Relaxed structures: amorphous SiO2/HfO2 with an oxide layer of 75% Al and 25% Ra

Each slab has the added oxide between SiO2 below and HfO2 above. Learned potentials melted, quenched and relaxed it. DFT then relaxed only its middle, for up to 12 steps.

A slab (Al6Hf24O107Ra2Si24), relaxed in r2SCAN:
163
Lattice="10.5 0 0 0 10.5 0 0 0 30" pbc="T T F"
O 4.485 0.013 5.332
O 4.401 7.62 5.395
O 4.502 2.638 5.879
Si 3.951 9.093 5.931
O 2.312 8.982 5.972
O 3.802 5.15 6.074
Si 5.057 1.201 6.329
O 6.688 1.162 6.494
O 2.048 3.235 6.707
Si 3.596 3.694 6.723
Si 4.222 6.594 6.676
O 0.42 6.954 7.109
Si 1.615 8.083 7.182
O 10.227 4.294 7.332
O 8.996 0.065 7.381
O 5.656 6.439 7.418
O 4.698 9.013 7.395
O 8.428 6.353 7.608
O 2.917 7.122 7.59
Si 7.608 0.792 7.81
O 4.47 0.941 7.847
Si 0.862 3.185 7.807
Si 9.959 5.845 7.848
O 0.477 1.61 7.99
O 0.916 9.347 7.982
Si 10.395 0.1 8.243
O 4.059 3.789 8.27
Si 6.963 6.134 8.31
Si 5.059 10.08 8.543
O 6.933 4.547 8.601
O 8.03 2.126 8.682
O 6.671 10.283 8.709
O 1.39 3.783 9.234
O 10.316 5.897 9.427
O 6.853 7.298 9.423
Si 7.241 3.27 9.519
Si 4.208 3.009 9.702
O 5.794 2.693 9.936
O 10.134 10.413 9.87
O 3.343 1.671 10.03
O 4.365 9.87 9.999
Si 0.924 5.003 10.192
O 2.169 5.938 10.627
O 8.18 3.752 10.739
O 8.902 8.285 10.714
O 3.676 3.879 10.929
Si 7.429 7.682 10.866
Si 3.834 0.533 11.061
O 4.901 6.062 11.145
Si 10.07 9.357 11.119
Si 3.451 5.37 11.434
O 1.013 8.62 11.44
O 0.226 4.337 11.473
O 7.365 6.275 11.674
O 6.407 8.693 11.708
Si 9.27 3.843 11.926
O 2.599 0.071 12.069
O 4.995 1.022 12.062
O 3.619 8.277 12.278
Si 5.971 5.835 12.355
O 9.39 2.326 12.471
Si 2.17 9.033 12.514
O 9.631 9.979 12.542
Si 5.159 8.434 12.774
O 3.27 5.396 12.998
O 6.035 4.418 13.099
O 8.853 4.802 13.144
O 7.622 0.515 13.487
Al 5.844 0.72 13.521
O 5.576 7.007 13.473
O 8.801 7.546 13.496
Al 8.492 9.255 13.669
Si 8.859 1.587 13.779
O 5.271 9.581 13.918
Si 8.963 6.091 14.144
O 1.728 8.877 14.095
Al 3.225 4.869 14.594
O 10.007 1.089 14.812
O 8.217 2.711 14.832
O 10.451 6.026 14.794
O 5.643 1.895 14.855
O 1.984 3.654 14.852
Hf 6.639 4.069 14.96
O 7.706 5.732 15.176
Ra 2.36 1.063 15.259
O 7.946 9.16 15.324
O 2.361 6.138 15.461
O 4.691 4.712 15.665
Al 0.932 4.777 15.756
Hf 1.219 7.666 15.825
Al 9.518 2.151 16.243
Ra 5.649 7.823 16.233
O 10.048 3.87 16.557
Hf 6.166 1.451 16.775
Al 8.593 9.71 16.784
O 8.194 0.946 16.933
O 4.836 0.066 16.992
O 6.86 3.408 16.993
O 0.224 6.475 17.243
O 2.451 8.15 17.219
O 10.244 9.166 17.174
O 0.329 1.561 17.303
O 2.034 4.483 17.429
O 4.362 2.566 17.623
Hf 4.029 4.488 17.719
O 2.433 0.01 18.182
O 7.846 8.827 18.156
O 5.796 5.599 18.278
Hf 0.258 4.521 18.474
Hf 0.467 0.174 18.622
O 8.567 5.841 18.643
Hf 7.488 4.207 18.715
Hf 9.705 7.505 18.662
O 4.695 8.1 18.683
Hf 4.087 0.956 18.896
O 6.161 0.904 18.983
Hf 2.845 8.639 19.153
O 9.327 3.259 19.413
O 0.787 8.734 19.647
O 3.751 5.119 19.665
O 0.367 6.097 19.717
Hf 7.242 9.979 19.801
O 1.359 3.603 19.947
O 9.191 10.43 19.879
Hf 5.177 6.669 19.961
O 6.4 3.57 20.128
O 1.149 0.858 20.388
O 3.937 2.301 20.426
O 3.637 10.176 20.436
O 6.513 8.336 20.605
O 9.151 7.699 20.748
O 3.456 7.553 20.907
Hf 0.08 2.469 21.085
Hf 2.872 4.098 21.27
Hf 5.607 2.492 21.648
O 6.213 6.128 21.645
Hf 10.254 9.438 21.559
O 6.424 0.339 21.745
Hf 10.397 5.998 21.66
O 1.879 5.71 21.89
Hf 2.783 0.619 22.125
O 9.973 4.043 22.171
Hf 7.645 7.662 22.206
O 9.931 0.875 22.267
O 2.031 2.547 22.297
O 4.665 4.171 22.399
O 1.497 9.674 22.428
O 7.453 2.75 22.462
O 0.411 7.585 22.676
Hf 2.502 7.743 22.68
O 8.587 9.341 22.823
O 4.499 1.361 22.948
O 8.709 6.084 22.912
Hf 8.221 1 23.383
Hf 5.306 5.884 23.422
O 3.619 9.475 23.38
Hf 5.539 9.926 23.362
O 6.104 7.954 23.532
Hf 8.345 4.126 23.597
O 3.552 6.615 23.924
O 6.691 4.885 24.396
O 8.943 2.471 24.502
O 6.779 0.307 24.552

A slab (Al6Hf24O107Ra2Si24), relaxed in r2SCAN:
163
Lattice="10.5 0 0 0 10.5 0 0 0 29" pbc="T T F"
O 0.985 2.749 5.27
O 1.237 5.369 5.396
O 4.037 5.784 5.468
O 2.121 0.061 5.644
O 10.129 0.573 5.645
O 2.299 7.861 5.622
O 9.185 4.072 5.852
Si 2.515 6.272 5.944
O 8.583 8.67 5.949
Si 1.067 1.28 5.979
O 7.373 2.01 6.032
Si 0.334 4.105 5.967
O 6.572 4.59 5.955
O 6.233 7.219 6.016
Si 5.492 5.781 6.282
Si 7.741 3.559 6.483
Si 1.964 9.177 6.519
O 6.373 9.893 6.489
Si 7.108 8.425 6.648
Si 9.562 9.841 6.557
Si 7.122 0.737 7.047
O 0.416 9.106 7.069
O 1.441 1.63 7.548
O 8.574 0.166 7.574
O 0.587 4.054 7.568
O 2.531 6.176 7.562
O 5.068 5.57 7.842
O 2.905 9.26 7.845
O 7.752 3.458 8.139
O 3.155 3.699 8.112
O 7.347 8.009 8.208
O 6.284 1.317 8.303
Si 1.657 3.068 8.284
Si 3.575 5.255 8.396
Si 7.139 2.404 9.252
Si 2.904 9.416 9.424
O 9.399 8.935 9.494
Si 7.958 8.239 9.662
O 1.425 2.835 9.84
O 3.354 5.564 9.943
O 3.388 0.374 9.963
O 1.444 9.162 10.015
O 8.287 1.71 10.097
O 3.901 8.319 10.121
O 6.111 3.181 10.286
O 8.236 6.781 10.368
Si 10.496 9.103 10.677
O 7.085 9.113 10.768
Al 9.224 1.374 11.521
Si 1.31 2.883 11.452
Si 3.16 5.27 11.502
O 10.473 7.678 11.52
Si 3.457 0.686 11.554
O 10.138 10.363 11.576
Si 5.408 3.073 11.735
Si 9.12 6.807 11.732
Si 3.959 8.155 11.73
O 4.761 1.584 11.862
O 10.331 2.658 11.906
O 1.886 4.363 11.882
O 4.435 4.372 11.973
O 2.224 1.62 12.058
O 3.173 6.772 12.207
O 5.448 7.827 12.284
Si 6.849 8.695 12.336
O 3.464 9.664 12.293
O 9.284 5.428 12.473
O 8.203 7.785 12.72
O 8.161 1.38 12.883
O 6.303 3.265 13.071
O 6.837 9.457 13.717
Si 7.56 2.518 13.776
Si 9.198 5.128 14.109
O 8.529 3.681 14.268
O 0.158 5.145 14.697
O 8.179 6.219 14.744
Ra 5.046 5.792 14.802
Hf 8.292 8.257 14.92
Ra 1.443 10.344 14.991
O 7.086 1.807 15.222
O 9.14 10.03 15.195
O 4.596 0.324 15.256
O 4.387 3.174 15.728
O 2.641 5.259 15.733
O 3.622 8.233 15.808
Al 5.045 9.26 15.809
Al 8.664 1.035 15.905
Al 5.35 1.731 15.871
O 10.382 7.581 15.887
O 6.543 8.21 15.917
O 10.131 1.944 15.972
Al 0.984 5.955 16
Hf 2.784 3.597 16.849
O 0.847 4.432 17.263
O 1.551 9.412 17.526
O 8.279 1.248 17.635
O 5.598 1.699 17.622
O 1.762 1.887 17.591
O 1.567 6.801 17.621
O 5.113 9.393 17.616
O 5.051 6.733 17.705
O 8.519 9.117 17.662
Hf 10.228 2.768 17.808
O 8.397 3.695 17.806
O 8.477 6.651 17.821
Hf 3.253 8.11 17.853
Hf 10.294 8.091 17.924
Hf 6.805 8.012 18.087
Al 7.023 2.598 18.303
O 3.281 4.394 18.595
O 6.427 4.171 19.047
Hf 1.671 0.343 19.104
Hf 8.566 0.023 19.245
Hf 5.04 0.324 19.188
Hf 8.405 5.238 19.177
Hf 1.381 5.453 19.201
Hf 4.932 5.482 19.25
O 3.329 9.549 19.302
O 10.373 9.578 19.365
O 10.298 1.559 19.507
O 10.249 4.289 19.479
O 6.771 9.49 19.489
O 10.402 6.853 19.615
O 3.384 1.496 19.696
O 6.901 1.55 19.741
O 6.734 6.69 19.698
O 3.229 6.774 19.651
O 1.547 0.376 21.318
O 5.056 0.379 21.316
O 8.557 0.379 21.311
O 1.545 5.628 21.32
O 5.054 5.633 21.316
O 8.552 5.632 21.322
O 1.55 2.9 21.518
O 5.052 2.904 21.508
O 8.551 2.906 21.509
O 1.56 8.153 21.515
O 5.059 8.156 21.506
O 8.562 8.154 21.514
Hf 3.302 1.788 21.803
Hf 6.804 1.788 21.797
Hf 10.298 1.786 21.801
Hf 3.308 7.039 21.801
Hf 6.808 7.039 21.802
Hf 10.309 7.036 21.808
Hf 1.55 4.371 22.903
Hf 5.053 4.373 22.897
Hf 8.551 4.372 22.903
Hf 1.56 9.621 22.903
Hf 5.061 9.621 22.898
Hf 8.562 9.624 22.899
O 3.305 0.412 23.271
O 6.813 0.412 23.266
O 10.303 0.41 23.272
O 3.304 3.223 23.328
O 6.8 3.222 23.326
O 10.297 3.219 23.33
O 3.301 5.663 23.269
O 6.8 5.664 23.275
O 10.303 5.661 23.28
O 3.315 8.471 23.329
O 6.808 8.472 23.327
O 10.313 8.469 23.335

A slab (Al6Hf24O107Ra2Si24), relaxed in r2SCAN:
163
Lattice="10.5 0 0 0 10.5 0 0 0 29" pbc="T T F"
O 5.09 1.649 5.404
O 2.459 2.173 5.42
O 3.092 10.142 5.387
O 7.808 2.2 5.669
O 2.63 7.328 5.694
Si 3.602 1.123 5.89
O 6.095 4.151 5.931
O 10.441 2.784 5.984
O 9.418 0.23 6.148
Si 6.279 2.517 6.121
O 2.141 4.635 6.078
O 0.182 6.115 6.14
Si 3.26 8.761 6.237
Si 1.507 3.139 6.317
Si 9.194 1.832 6.446
Si 1.749 6.162 6.47
O 4.846 8.746 6.461
O 8.343 5.433 6.577
O 9.32 8.074 6.704
Si 6.777 5.261 6.921
O 6.265 6.781 6.877
O 7.219 9.412 6.999
Si 9.443 6.507 7.076
Si 8.832 9.543 7.1
Si 6.088 8.315 7.367
O 3.617 1.126 7.521
O 6.202 2.205 7.72
O 2.619 8.9 7.715
O 1.699 2.822 7.912
O 8.988 1.961 8.071
O 1.749 6.509 8.077
O 6.53 4.688 8.421
Si 3.077 2.262 8.548
O 4.138 3.494 8.648
O 9.324 9.931 8.599
O 9.465 6.393 8.707
Si 5.746 3.326 8.798
Si 2.61 7.685 8.789
O 5.972 8.357 8.999
O 3.969 6.852 9.103
Si 9.063 0.871 9.283
Si 5.393 7.156 9.896
O 2.886 1.615 9.986
Si 8.478 6.462 10.038
O 7.676 0.618 10.105
O 6.845 6.412 10.056
O 2.085 8.17 10.22
O 10.233 1.305 10.297
O 5.992 3.018 10.405
O 8.85 5.091 10.768
O 8.94 7.806 10.828
O 0.435 3.636 11.25
O 4.901 7.383 11.408
Si 3.034 1.197 11.521
Si 7.314 0.087 11.593
Si 0.207 2.097 11.621
Si 1.953 8.922 11.645
O 0.405 9.457 11.613
O 3.09 10.1 11.655
Si 10.063 4.885 11.806
O 6.037 9.635 11.77
Si 5.807 2.615 11.976
O 0.503 6.146 11.956
Si 9.552 8.677 12.034
O 1.629 1.573 12.247
O 4.313 1.963 12.197
O 6.952 1.48 12.375
O 8.553 9.92 12.357
Si 5.723 8.205 12.542
O 9.648 1.938 12.829
O 7.102 7.527 12.981
O 2.006 8.214 13.075
O 6.286 3.595 13.181
O 9.294 4.528 13.186
Al 1.084 6.765 13.459
O 9.759 7.926 13.502
O 2.635 5.813 13.733
Hf 8.232 3.022 13.778
O 4.729 8.314 13.815
Al 8.188 7.606 14.322
Al 3.805 6.66 14.739
Ra 0.633 0.803 14.882
O 1.95 3.016 14.878
Al 1.92 4.716 15.03
O 0.526 5.902 14.999
O 5.484 6.319 15.059
O 8.289 1.459 15.174
O 5.593 0.085 15.331
O 7.609 8.963 15.32
O 8.164 6.238 15.442
Al 7.297 0.152 15.669
O 8.876 3.711 15.712
Ra 4.346 2.518 15.755
Hf 5.455 8.624 15.762
O 3.264 5.341 16.047
O 3.502 8.057 15.961
Al 6.616 5.795 16.237
Hf 9.736 5.421 16.5
O 6.51 4.18 17.076
O 1.059 4.543 17.239
O 6.341 7.275 17.18
O 1.845 0.111 17.261
Hf 8.303 2.565 17.307
O 7.309 0.707 17.369
O 1.46 7.529 17.554
Hf 2.915 8.97 17.725
O 4.9 9.564 17.785
O 10.054 1.829 17.866
Hf 2.7 5.809 17.912
O 9.392 6.717 17.947
O 9.104 4.17 18.287
O 4.823 2.019 18.411
O 3.926 4.535 18.704
O 3.851 7.317 18.719
O 9.829 9.493 18.819
Hf 0.669 0.443 18.892
Hf 6.016 0.538 18.908
Hf 0.408 3.808 19.016
Hf 5.7 3.864 19.017
Hf 0.11 7.723 19.035
Hf 5.806 7.531 19.064
O 7.149 2.295 19.432
O 1.541 2.231 19.545
O 1.347 5.651 19.524
O 6.597 5.722 19.528
O 1.856 9.256 19.523
O 6.798 9.198 19.588
O 0.417 0.48 21.163
O 5.666 0.475 21.175
O 0.412 3.976 21.163
O 5.662 3.97 21.177
O 0.414 7.478 21.165
O 5.663 7.466 21.176
O 2.946 0.475 21.359
O 8.194 0.473 21.369
O 2.942 3.979 21.361
O 8.189 3.97 21.377
O 2.944 7.477 21.361
O 8.192 7.472 21.372
Hf 1.828 2.226 21.642
Hf 1.827 5.727 21.645
Hf 1.829 9.227 21.645
Hf 7.078 2.22 21.663
Hf 7.077 5.721 21.663
Hf 7.081 9.222 21.659
Hf 4.412 0.473 22.756
Hf 9.67 0.474 22.754
Hf 4.411 3.974 22.757
Hf 9.669 3.971 22.755
Hf 4.411 7.473 22.757
Hf 9.668 7.473 22.755
O 0.465 2.226 23.121
O 5.707 2.22 23.136
O 0.464 5.724 23.122
O 5.708 5.719 23.136
O 0.463 9.229 23.12
O 5.707 9.223 23.126
O 3.265 2.226 23.172
O 8.522 2.22 23.188
O 3.265 5.728 23.176
O 8.523 5.724 23.185
O 3.264 9.225 23.179
O 8.521 9.225 23.185

A slab (Al6Hf24O107Ra2Si24), relaxed in r2SCAN:
163
Lattice="10.5 0 0 0 10.5 0 0 0 29" pbc="T T F"
O 4.387 8.602 5.306
O 2.157 7.042 5.446
O 7.006 9.18 5.471
O 1.742 9.541 5.524
O 4.971 0.527 5.716
O 9.665 8.575 5.734
Si 2.89 8.423 5.882
Si 5.517 9.542 6.023
O 10.315 5.756 6.126
O 5.868 2.868 6.161
O 2.182 4.626 6.186
O 7.888 6.806 6.23
O 10.125 0.453 6.254
O 8.047 4.34 6.33
Si 8.16 8.385 6.305
Si 0.329 9.527 6.344
Si 1.388 6 6.423
O 3.144 2.26 6.469
Si 4.702 1.822 6.628
O 0.4 2.81 6.644
Si 8.85 5.644 6.795
Si 1.938 3.24 6.949
Si 7.188 3.207 7.053
Si 9.874 1.693 7.226
O 8.286 2.009 7.208
O 3.113 8.473 7.499
O 5.635 9.435 7.636
O 8.072 8.752 7.899
O 0.643 9.047 7.882
O 1.496 6.551 7.955
O 4.987 1.571 8.22
O 8.966 5.626 8.418
Si 1.843 8.073 8.423
O 1.97 3.516 8.534
O 6.578 3.609 8.522
O 10.328 1.296 8.71
Si 6.776 9.222 8.763
Si 5.434 2.76 9.242
O 4.375 3.919 9.463
O 10.154 3.76 9.695
O 6.299 8.006 9.73
O 7.064 10.458 9.736
Si 2.827 3.932 9.813
Si 9.426 5.199 9.905
Si 9.928 2.198 10.014
O 1.779 8.161 10.042
O 8.397 2.022 10.415
O 10.447 6.323 10.425
O 2.519 5.35 10.504
O 5.838 2.062 10.659
Si 7.17 1.121 10.827
O 2.635 2.766 10.932
O 8.282 4.969 11.008
Si 0.735 7.531 11.128
O 0.258 1.811 11.339
Si 6.032 7.802 11.314
O 6.229 6.289 11.81
O 4.626 8.339 11.818
O 10.211 8.471 11.892
Si 1.392 2.74 11.991
Si 2.298 5.306 12.133
O 7.245 8.635 12.096
O 1.019 4.277 12.322
O 7.231 0.701 12.395
Si 7.52 5.418 12.386
O 1.635 6.828 12.43
O 2.673 10.164 12.596
O 3.576 4.886 12.94
O 8.456 6.444 13.246
Al 3.988 9.165 13.217
Si 7.079 9.784 13.232
O 1.965 2.094 13.319
O 6.846 4.298 13.296
Al 9.273 7.963 13.285
Ra 4.86 2.463 13.38
Si 1.899 0.513 13.724
O 5.604 9.801 13.877
O 0.412 0.193 14.223
O 8.407 9.39 14.17
Al 1.704 7.283 14.305
O 3.24 8.107 14.389
O 0.057 8.003 14.612
Ra 5.156 6.027 14.729
O 3.042 0.537 14.906
O 1.996 5.801 15.098
Al 10.055 9.643 15.366
O 3.952 3.606 15.774
Al 2.269 4.263 15.777
O 0.929 3.181 15.901
Al 2.36 0.293 16.422
O 0.97 9.719 16.536
O 9.096 9.545 17.098
O 2.472 1.729 17.498
O 9.38 1.753 17.526
O 5.97 7.025 17.471
O 6.01 1.81 17.55
O 6.083 4.297 17.575
O 2.438 4.406 17.629
O 9.494 7.079 17.636
O 3.207 9.857 17.61
Hf 4.327 3.064 17.734
O 9.364 4.264 17.694
O 2.534 7.266 17.692
O 6.039 9.498 17.732
Hf 0.57 2.985 17.79
Hf 0.698 8.131 17.875
Hf 7.699 8.204 17.95
Hf 7.728 2.955 18.02
Hf 4.355 8.238 18.084
Hf 9.486 0.339 19
Hf 5.971 0.432 19.131
Hf 5.998 5.591 19.129
Hf 2.579 0.473 19.231
Hf 9.503 5.615 19.161
Hf 2.486 5.669 19.178
O 0.723 1.42 19.278
O 4.252 1.562 19.348
O 7.754 1.46 19.417
O 0.746 6.716 19.41
O 7.71 6.716 19.367
O 0.7 9.411 19.422
O 4.263 4.223 19.501
O 4.297 6.749 19.454
O 0.741 4.211 19.577
O 7.692 4.179 19.637
O 7.899 9.411 19.553
O 4.3 9.468 19.703
O 2.514 0.081 21.263
O 6.009 0.085 21.265
O 9.515 0.086 21.262
O 2.507 5.336 21.268
O 6.009 5.333 21.267
O 9.507 5.335 21.266
O 2.51 2.808 21.453
O 6.006 2.807 21.458
O 9.508 2.81 21.46
O 2.508 8.056 21.464
O 6.012 8.055 21.455
O 9.504 8.059 21.461
Hf 0.759 3.925 21.746
Hf 4.257 3.927 21.748
Hf 7.756 3.925 21.749
Hf 0.757 9.172 21.746
Hf 4.261 9.173 21.747
Hf 7.758 9.175 21.746
Hf 2.511 1.337 22.845
Hf 6.007 1.339 22.849
Hf 9.51 1.337 22.847
Hf 2.505 6.587 22.853
Hf 6.008 6.589 22.85
Hf 9.503 6.587 22.852
O 0.762 0.042 23.217
O 4.262 0.044 23.22
O 7.762 0.048 23.214
O 0.756 5.291 23.222
O 4.255 5.295 23.223
O 7.756 5.295 23.222
O 0.762 2.483 23.27
O 4.256 2.488 23.276
O 7.756 2.488 23.276
O 0.752 7.734 23.276
O 4.261 7.736 23.274
O 7.754 7.739 23.281

A slab (Al6Hf24O107Ra2Si24), relaxed in r2SCAN:
163
Lattice="10.5 0 0 0 10.5 0 0 0 29" pbc="T T F"
O 1.002 2.716 5.348
O 2.104 0.169 5.41
O 2.278 7.878 5.369
O 9.487 4.816 5.465
O 1.642 5.239 5.476
O 3.65 2.209 5.613
O 10.461 9.365 5.672
Si 0.465 4.179 5.89
Si 2.14 1.703 5.962
Si 1.547 9.244 5.951
O 7.857 9.764 6.018
O 6.905 5.936 6.113
O 4.192 6.049 6.055
Si 2.596 6.413 6.074
O 9.032 7.354 6.055
O 5.622 3.816 6.212
Si 8.516 5.862 6.326
O 6.033 1.217 6.384
Si 9.152 8.893 6.484
Si 4.952 2.414 6.56
Si 5.515 5.344 6.727
Si 6.982 0.121 7.087
O 0.287 3.91 7.48
O 2.01 1.713 7.598
O 2.138 6.531 7.629
O 1.738 9.137 7.555
O 8.753 5.523 7.89
O 6.092 9.52 7.916
O 8.085 0.843 8.07
O 4.447 2.524 8.111
O 9.304 9.105 8.119
O 5.449 5.414 8.363
O 3.814 0.083 8.478
Si 2.284 7.912 8.451
Si 3.244 1.565 8.64
Si 9.769 4.477 8.58
O 3.886 8.082 8.7
Si 4.805 9.402 8.887
Si 8.847 10.317 9.096
O 8.749 3.375 9.207
O 1.391 8.17 9.721
Si 5.221 4.687 9.781
O 9.956 0.626 9.945
O 6.199 3.392 9.943
O 0.14 4.898 9.905
O 3.732 4.194 10.044
O 2.857 1.866 10.214
O 7.872 9.808 10.251
O 5.334 9.345 10.43
Si 7.721 3.409 10.456
O 5.461 5.694 11.021
O 7.297 7.474 11.061
Si 3.158 3.182 11.164
Si 6.824 9.036 11.189
O 8.051 2.076 11.334
Si 0.38 4.174 11.345
O 7.861 4.825 11.282
Si 1.454 7.958 11.286
Si 9.535 1.355 11.355
O 0.032 2.623 11.421
O 2.594 6.894 11.602
O 10.48 7.384 11.602
O 1.954 4.142 11.726
Si 6.875 6.07 11.711
O 1.676 9.311 12.16
O 3.954 2.782 12.527
O 9.754 0.399 12.624
O 10.123 4.947 12.559
O 6.617 9.53 12.663
Si 10.237 6.519 12.919
Al 2.739 6.125 13.127
Ra 4.229 9.959 13.127
O 6.732 6.179 13.318
Al 0.677 10.191 13.296
O 4.244 6.83 13.64
O 9.032 7.24 13.659
O 1.115 6.539 13.857
O 1.703 0.893 14.001
Al 3.953 3.511 14.164
O 2.719 4.756 14.272
Si 5.477 6.038 14.338
O 5.377 4.42 14.528
O 0.47 9.113 14.8
Al 9.555 8.015 15.07
O 3.56 2.551 15.602
O 0.717 3.406 15.589
Hf 1.357 5.329 15.745
Hf 1.722 1.679 15.763
O 5.535 6.709 15.831
O 10.136 6.558 15.925
Al 1.694 8.725 16.069
O 2.559 7.187 16.179
O 2.818 10.053 16.245
Ra 8.698 3.425 16.398
O 8.774 8.689 16.45
O 0.038 1.095 17.263
O 2.748 4.854 17.263
Hf 4.211 6.65 17.307
O 0.654 8.571 17.582
O 2.48 1.66 17.674
O 5.205 4.808 17.7
O 0.22 5.109 17.681
Al 3.854 10.308 17.711
O 4.969 1.28 17.753
Hf 3.906 3.153 17.829
O 4.811 8.667 17.756
Hf 9.504 6.854 17.86
Hf 9.389 9.999 17.858
O 7.937 5.713 18.003
O 7.69 0.389 18.132
O 7.584 3.116 18.751
O 8.381 8.357 18.903
O 2.744 6.789 19.048
Hf 6.574 4.812 19.142
Hf 6.408 8.536 19.142
O 2.743 10.072 19.106
Hf 6.426 1.508 19.165
Hf 1.169 1.576 19.169
Hf 1.505 4.99 19.165
Hf 1.677 8.44 19.337
O 2.631 3.328 19.396
O 5.604 6.742 19.544
O 0.056 10.258 19.639
O 0.123 3.197 19.667
O 5.212 3.183 19.656
O 0.137 6.781 19.655
O 5.541 10.205 19.774
O 1.277 1.479 21.319
O 6.524 1.475 21.307
O 1.28 4.977 21.325
O 6.527 4.982 21.309
O 1.277 8.472 21.318
O 6.525 8.474 21.313
O 3.997 1.468 21.507
O 9.252 1.478 21.508
O 4.002 4.971 21.516
O 9.253 4.974 21.513
O 4 8.468 21.513
O 9.252 8.476 21.507
Hf 5.113 3.22 21.791
Hf 10.37 3.226 21.807
Hf 5.119 6.721 21.801
Hf 10.371 6.725 21.804
Hf 5.114 10.22 21.796
Hf 10.368 10.225 21.798
Hf 2.533 1.467 22.904
Hf 7.78 1.475 22.892
Hf 2.536 4.968 22.909
Hf 7.78 4.974 22.895
Hf 2.533 8.466 22.904
Hf 7.783 8.475 22.895
O 1.241 3.22 23.282
O 3.684 3.214 23.326
O 6.488 3.227 23.258
O 8.928 3.223 23.328
O 1.241 6.727 23.281
O 3.684 6.716 23.331
O 6.49 6.726 23.274
O 8.93 6.727 23.322
O 1.241 10.224 23.27
O 3.684 10.217 23.329
O 6.489 10.231 23.265
O 8.93 10.225 23.321

A slab (Al6Hf24O107Ra2Si24), relaxed in r2SCAN:
163
Lattice="10.5 0 0 0 10.5 0 0 0 29" pbc="T T F"
O 3.56 4.599 5.294
O 1.228 3.155 5.497
O 6.222 5.467 5.548
O 5.62 2.829 5.62
O 1.014 5.761 5.647
O 0.452 0.403 5.891
Si 5.069 4.354 5.941
Si 2.032 4.522 5.946
O 6.392 0.08 6.005
O 8.871 6.285 5.962
O 6.923 8.059 6.069
O 0.21 8.219 6.152
Si 7.275 6.494 6.303
Si 10.4 6.647 6.448
Si 0.953 1.858 6.458
Si 6.131 1.59 6.572
Si 10.399 9.663 6.824
Si 7.186 9.444 6.884
O 8.786 9.761 6.995
O 2.431 1.623 7.067
O 7.603 1.926 7.131
O 10.278 2.245 7.512
O 4.848 4.446 7.547
O 2.263 4.556 7.558
O 5.017 1.381 7.726
O 8.531 4.134 7.887
O 7.056 6.276 7.895
Si 8.781 2.547 8.019
O 0.083 6.417 8.058
O 3.863 8.034 8.066
Si 3.51 1.493 8.259
O 0.661 9.747 8.27
O 6.623 9.384 8.419
Si 3.548 4.322 8.517
Si 7.683 5.137 8.825
O 3.064 0.186 9.069
O 3.448 2.837 9.164
Si 3.692 8.781 9.376
O 8.668 2.054 9.562
Si 10.164 6.6 9.611
Si 1.515 10.077 9.573
O 6.639 4.429 9.811
O 3.662 5.21 9.844
O 8.835 5.712 9.815
Si 6.47 9.244 9.998
O 9.721 8.072 10.19
O 2.253 8.784 10.203
O 4.889 9.19 10.383
O 7.178 0.074 10.549
O 0.914 6.156 10.532
O 0.784 0.602 10.575
O 7.162 7.993 10.727
Si 7.863 1.466 10.823
O 6.659 2.385 11.359
Si 6.626 4.022 11.391
Si 3.729 4.934 11.441
Si 8.639 8.026 11.457
O 5.213 4.587 11.939
Si 0.238 1.03 12.048
O 9.049 1.242 12.013
Si 1.454 6.429 12.033
O 2.846 3.711 12.061
O 3.09 6.293 12.063
O 7.801 4.399 12.359
O 8.861 6.789 12.404
O 8.77 9.301 12.384
O 0.663 2.49 12.52
O 1.135 7.869 12.648
O 0.874 5.187 12.923
Si 1.566 3.717 13.07
O 0.697 10.421 13.116
Al 8.332 0.083 13.4
Al 7.964 5.748 13.441
O 6.656 0.39 13.511
Si 0.915 8.949 13.826
O 6.401 6.177 14.142
Al 5.913 1.701 14.29
O 1.821 3.528 14.649
O 10.125 8.458 14.684
O 4.42 1.095 14.849
O 6.543 3.193 14.849
Ra 5.172 8.606 14.836
O 9.022 0.513 14.905
O 8.909 5.558 14.888
O 2.165 8.987 14.858
O 3.965 6.086 15.402
Al 9.935 6.826 15.414
Hf 5.679 4.946 15.512
O 0.894 6.022 15.935
Hf 2.553 4.903 16.003
Ra 9.332 3.095 16.093
O 4.135 3.644 16.23
O 7.463 8.55 16.316
Hf 9.172 9.765 16.485
Al 1.932 9.194 16.604
Hf 3.866 1.655 16.653
O 9.724 7.622 17.003
O 0.555 10.132 17.056
O 6.365 5.595 17.249
O 3.21 10.268 17.196
O 8.766 0.924 17.614
O 5.491 1.587 17.654
O 1.924 7.969 17.848
O 2.219 2.093 17.922
O 9.133 5.415 17.941
Hf 7.794 7.329 17.918
O 2.063 4.931 17.999
Hf 0.673 6.5 18.105
O 5.888 7.726 18.614
O 8.617 8.98 18.79
Hf 2.333 0.123 19.111
Hf 5.658 5.524 19.196
O 4.342 3.95 19.274
Hf 8.984 0.254 19.426
Hf 2.222 3.382 19.423
O 7.051 3.818 19.376
Hf 5.678 2.341 19.458
O 0.205 3.547 19.489
Hf 9.055 4.64 19.757
O 3.686 9.474 19.835
O 0.436 0.629 19.898
O 3.592 1.564 19.939
O 7.472 6.256 19.932
Al 4.784 8.195 19.862
O 7.255 1.118 20.008
O 0.061 6.234 19.969
O 4.076 6.569 19.992
O 2.034 2.66 21.6
O 5.537 2.663 21.597
O 9.028 2.666 21.601
O 2.05 7.909 21.593
O 5.544 7.912 21.593
O 9.036 7.914 21.6
O 2.039 0.134 21.789
O 5.543 0.137 21.788
O 9.041 0.136 21.792
O 2.043 5.382 21.793
O 5.543 5.384 21.796
O 9.043 5.388 21.803
Hf 0.29 1.25 22.083
Hf 3.791 1.251 22.078
Hf 7.291 1.255 22.081
Hf 0.295 6.497 22.083
Hf 3.794 6.5 22.08
Hf 7.291 6.503 22.085
Hf 2.04 3.913 23.186
Hf 5.539 3.914 23.186
Hf 9.038 3.915 23.19
Hf 2.045 9.162 23.178
Hf 5.544 9.165 23.178
Hf 9.042 9.166 23.183
O 0.3 7.868 23.55
O 0.284 2.618 23.556
O 3.79 2.62 23.553
O 7.284 2.622 23.558
O 0.294 5.06 23.615
O 3.789 5.063 23.611
O 7.289 5.065 23.615
O 3.798 7.871 23.551
O 7.288 7.873 23.558
O 0.292 10.309 23.609
O 3.792 10.313 23.603
O 7.294 10.315 23.606
